Relaxed structures: P21/m HfS3(001) on C2/c Nb2O5(100)

3 cells of HfS3(001) on 2 of Nb2O5(100), with [100] along [010]; the film is strained by +2.9% and −4.5% in the plane and −0.2% along its normal. The learned potential PET-MAD placed the film on the substrate, for up to three pairs of terminations. DFT then relaxed up to 6 Å on each side of the interface, with the rest of the substrate held and the rest of the film rigid, and the same atoms of each slab alone.

The interface (18 Hf, 24 Nb, 60 O and 54 S atoms), relaxed in r2SCAN+rVV10:
156
Lattice="4.868 0 0 0 11.0894 0 0 0 57.6" pbc="T T F"
O 4.728 2.349 6.941
O 0.142 5.122 6.944
O 4.728 7.894 6.941
O 0.142 10.666 6.944
Nb 3.782 0.767 7.742
O 2.331 2.125 7.726
Nb 1.077 3.539 7.741
O 2.537 4.896 7.724
Nb 3.782 6.312 7.742
O 2.331 7.67 7.726
Nb 1.077 9.084 7.741
O 2.537 10.441 7.724
O 4.353 0.87 9.533
O 0.513 3.641 9.533
O 4.353 6.415 9.533
O 0.513 9.186 9.533
O 2.152 0.005 10.869
O 2.714 2.777 10.869
O 2.152 5.55 10.869
O 2.714 8.322 10.869
Nb 3.685 1.32 11.27
Nb 1.184 4.093 11.271
Nb 3.685 6.865 11.27
Nb 1.184 9.637 11.271
O 0.352 2.2 12.076
O 4.516 4.972 12.076
O 0.352 7.744 12.076
O 4.516 10.517 12.076
O 2.786 1.142 13.168
O 2.082 3.915 13.168
O 2.786 6.687 13.168
O 2.082 9.459 13.168
Nb 1.259 2.033 13.983
Nb 3.609 4.805 13.983
Nb 1.259 7.578 13.983
Nb 3.609 10.35 13.983
O 0.276 0.571 14.365
O 4.592 3.344 14.365
O 0.276 6.116 14.365
O 4.592 8.888 14.365
O 1.948 2.5 15.705
O 2.92 5.272 15.705
O 1.948 8.045 15.705
O 2.92 10.817 15.705
O 4.592 1.657 17.044
O 0.276 4.429 17.044
O 4.592 7.201 17.044
O 0.276 9.974 17.044
Nb 3.609 0.195 17.427
Nb 1.259 2.967 17.427
Nb 3.609 5.739 17.427
Nb 1.259 8.512 17.427
O 2.082 1.086 18.242
O 2.786 3.858 18.242
O 2.082 6.63 18.242
O 2.786 9.403 18.242
O 4.516 0.033 19.344
O 0.354 2.797 19.339
O 4.515 5.57 19.325
O 0.35 8.351 19.329
Nb 3.685 3.688 20.137
Nb 1.185 6.463 20.123
Nb 1.174 0.923 20.172
Nb 3.693 9.243 20.16
O 2.715 2.223 20.541
O 2.154 5.001 20.54
O 2.714 7.777 20.538
O 2.152 10.543 20.539
O 0.482 6.943 21.825
O 0.543 1.354 21.918
O 4.365 4.131 21.857
O 4.345 9.705 21.893
Nb 3.787 4.289 23.648
O 2.615 5.75 23.607
Nb 1.095 7.053 23.605
O 2.581 0.179 23.712
Nb 1.089 1.514 23.735
O 2.273 2.969 23.678
O 2.3 8.498 23.651
Nb 3.782 9.823 23.703
O 4.646 2.65 24.448
O 0.248 5.394 24.359
O 4.691 8.136 24.411
O 0.19 10.937 24.497
S 1.49 1.664 26.877
S 3.319 5.325 26.913
S 3.322 9.143 26.921
S 3.547 1.663 27.206
S 1.25 5.376 27.196
S 1.254 9.044 27.164
Hf 2.391 3.518 28.571
Hf 2.39 7.218 28.559
Hf 2.379 10.914 28.573
S 4.824 3.518 29.565
S 4.821 7.218 29.558
S 4.817 10.912 29.567
S 2.375 1.674 30.42
S 2.398 5.374 30.414
S 2.395 9.058 30.414
Hf 4.822 1.67 31.407
Hf 4.822 5.367 31.407
Hf 4.822 9.063 31.407
S 0.981 3.498 32.932
S 3.781 3.546 32.92
S 0.981 7.194 32.932
S 3.781 7.242 32.92
S 0.981 10.89 32.932
S 3.781 10.939 32.92
S 0.219 1.683 35.984
S 2.285 1.65 35.974
S 2.285 5.347 35.974
S 0.219 5.38 35.984
S 2.285 9.043 35.974
S 0.219 9.076 35.984
Hf 1.257 3.515 37.498
Hf 1.257 7.212 37.498
Hf 1.257 10.908 37.498
S 3.693 3.517 38.476
S 3.693 7.214 38.476
S 3.693 10.91 38.476
S 1.261 1.667 39.332
S 1.261 5.364 39.332
S 1.261 9.06 39.332
Hf 3.696 1.67 40.312
Hf 3.696 5.367 40.312
Hf 3.696 9.063 40.312
S 2.655 3.546 41.824
S 4.724 3.498 41.836
S 2.655 7.242 41.824
S 4.724 7.194 41.836
S 2.655 10.939 41.824
S 4.724 10.89 41.836
S 1.159 1.65 44.878
S 3.961 1.683 44.888
S 1.159 5.347 44.878
S 3.961 5.38 44.888
S 1.159 9.043 44.878
S 3.961 9.076 44.888
Hf 0.132 3.515 46.403
Hf 0.132 7.212 46.403
Hf 0.132 10.908 46.403
S 2.567 3.513 47.377
S 2.567 7.21 47.377
S 2.567 10.906 47.377
S 0.132 1.666 48.225
S 0.132 5.362 48.225
S 0.132 9.059 48.225
Hf 2.566 1.667 49.205
Hf 2.566 5.364 49.205
Hf 2.566 9.06 49.205
S 1.521 3.53 50.712
S 3.59 3.499 50.73
S 1.521 7.226 50.712
S 3.59 7.196 50.73
S 1.521 10.922 50.712
S 3.59 10.892 50.73

The strained slab of P21/m HfS3(001) alone (18 Hf and 54 S atoms), relaxed in r2SCAN+rVV10:
72
Lattice="4.868 0 0 0 11.0894 0 0 0 38.4" pbc="T T F"
S 3.429 1.658 7.34
S 3.428 5.356 7.339
S 3.432 9.052 7.345
S 1.348 1.667 7.359
S 1.347 5.362 7.36
S 1.351 9.059 7.354
Hf 2.395 3.511 8.871
Hf 2.395 7.207 8.871
Hf 2.395 10.903 8.871
S 4.83 3.51 9.86
S 4.83 7.207 9.86
S 4.829 10.903 9.86
S 2.397 1.662 10.716
S 2.397 5.359 10.716
S 2.396 9.055 10.717
Hf 4.83 1.661 11.704
Hf 4.83 5.358 11.704
Hf 4.83 9.054 11.704
S 0.989 3.489 13.229
S 3.789 3.537 13.216
S 0.989 7.185 13.229
S 3.789 7.233 13.216
S 0.989 10.882 13.229
S 3.789 10.93 13.216
S 2.293 1.641 16.27
S 0.227 1.674 16.28
S 2.293 5.338 16.27
S 0.227 5.371 16.28
S 2.293 9.034 16.27
S 0.227 9.067 16.28
Hf 1.265 3.506 17.795
Hf 1.265 7.203 17.795
Hf 1.265 10.899 17.795
S 3.701 3.509 18.773
S 3.701 7.205 18.773
S 3.701 10.902 18.773
S 1.269 1.658 19.628
S 1.269 5.355 19.628
S 1.269 9.051 19.628
Hf 3.704 1.661 20.609
Hf 3.704 5.358 20.609
Hf 3.704 9.054 20.609
S 2.663 3.537 22.121
S 4.732 3.489 22.133
S 2.663 7.233 22.121
S 4.732 7.185 22.133
S 2.663 10.93 22.121
S 4.732 10.882 22.133
S 1.167 1.641 25.175
S 3.969 1.674 25.185
S 1.167 5.338 25.175
S 3.969 5.371 25.185
S 1.167 9.034 25.175
S 3.969 9.067 25.185
Hf 0.14 3.506 26.699
Hf 0.14 7.203 26.699
Hf 0.14 10.899 26.699
S 2.575 3.504 27.674
S 2.575 7.201 27.674
S 2.575 10.897 27.674
S 0.14 1.657 28.522
S 0.14 5.354 28.522
S 0.14 9.05 28.522
Hf 2.574 1.658 29.502
Hf 2.574 5.355 29.502
Hf 2.574 9.051 29.502
S 1.529 3.521 31.008
S 3.598 3.49 31.027
S 1.529 7.217 31.008
S 3.598 7.187 31.027
S 1.529 10.914 31.008
S 3.598 10.883 31.027
